Relaxed point defects in AgCaAsO4 (Cmcm)

Each is one defect in a periodic cell, named by the atoms that it adds and removes. Nearby atoms may have rearranged, and its site needn't be the most stable one. Unless it was free, the lattice is the bulk crystal's, which may come from another functional.

One O vacancy (Ag16As16Ca16O63), relaxed in r2SCANh:
111
Lattice="0 9.3941 -7.0579 0 9.3941 7.0579 11.6524 0 7.0579" pbc="T T T"
O 1.547 9.823 -5.238
O 0 7.11 -3.879
Ca 0 9.397 -3.439
O 2.951 6.977 -3.179
As 0 12.73 -2.502
O 1.353 13.641 -1.872
As 2.956 7.918 -1.798
O 1.578 8.897 -1.755
O 4.292 8.968 -1.775
Ag 2.798 11.123 -1.82
O 1.359 4.271 -1.728
Ag 0 6.453 -1.669
O 7.385 8.987 -1.742
O 0 11.22 -1.685
Ag 0 15.737 -1.661
As 0 3.261 -1.584
O 2.982 6.895 -0.473
O 5.753 11.7 -0.368
O 0 2.415 -0.138
Ca 0 9.52 -0.076
Ca 2.834 14.05 -0.054
Ca 0 0.062 0.032
Ca 2.941 4.651 0.008
Ca 5.819 9.427 -0.005
O 2.941 2.367 0.37
O 2.736 11.8 0.373
O 8.711 11.761 0.37
O 5.851 7.168 0.455
O 0 7.269 0.47
O 0 16.565 0.478
O 4.5 5.103 1.741
O 7.217 5.113 1.733
O 1.377 5.202 1.698
Ag 8.737 7.647 1.692
Ag 2.891 7.661 1.67
O 4.225 9.847 1.746
As 2.854 10.85 1.744
O 4.435 14.507 1.733
O 7.153 14.497 1.741
Ag 2.916 17.042 1.692
As 2.917 1.437 1.759
Ag 5.839 2.953 1.825
As 5.855 6.132 1.77
As 0 6.198 1.76
O 7.375 9.809 1.792
O 10.106 9.823 1.819
O 1.483 9.85 1.783
As 8.735 10.831 1.759
Ag 5.814 12.347 1.825
O 1.336 14.488 1.778
As 5.798 15.526 1.77
As 0 15.551 1.807
Ag 0 3.029 2.043
Ag 0 12.455 2.172
O 2.889 2.479 3.071
O 5.828 7.078 3.149
O 2.861 11.869 3.073
O 8.763 11.873 3.071
O 5.825 16.472 3.149
O 0 7.071 3.185
Ca 8.722 4.722 3.54
Ca 2.931 4.771 3.507
Ca 5.806 9.358 3.525
Ca 2.931 14.116 3.54
Ca 8.721 14.165 3.507
Ca 5.847 18.753 3.525
Ca 0 9.314 3.558
O 2.917 7.049 3.881
O 8.701 6.977 3.879
O 8.735 16.443 3.881
O 5.83 2.226 3.985
O 5.823 11.62 3.985
O 0 11.515 4.24
Ag 8.742 1.743 5.231
Ag 2.911 11.137 5.231
Ag 8.854 11.123 5.238
O 10.299 13.641 5.186
As 5.798 3.25 5.31
O 4.451 4.284 5.268
O 7.169 4.257 5.294
O 10.293 4.271 5.33
As 8.696 7.918 5.26
As 2.908 7.964 5.279
O 10.074 8.897 5.303
O 1.55 8.982 5.336
O 4.268 8.987 5.316
O 7.36 8.968 5.283
As 5.854 12.644 5.31
O 4.483 13.651 5.294
O 7.201 13.679 5.268
As 8.745 17.358 5.279
Ag 5.808 6.435 5.35
Ag 5.845 15.829 5.35
O 2.906 6.92 6.588
O 8.67 6.895 6.585
O 8.746 16.314 6.588
O 5.9 11.7 6.69
Ca 8.818 14.05 7.004
Ca 8.711 4.651 7.066
Ca 5.833 9.427 7.053
O 8.917 11.8 7.43
O 5.802 7.168 7.513
Ag 8.761 7.661 8.728
O 10.275 5.202 8.756
O 7.428 9.847 8.804
O 10.169 9.85 8.841
As 8.798 10.85 8.801
O 10.316 14.488 8.836
O 4.277 9.809 8.85
O 8.792 11.869 10.13
O 10.103 8.982 12.394
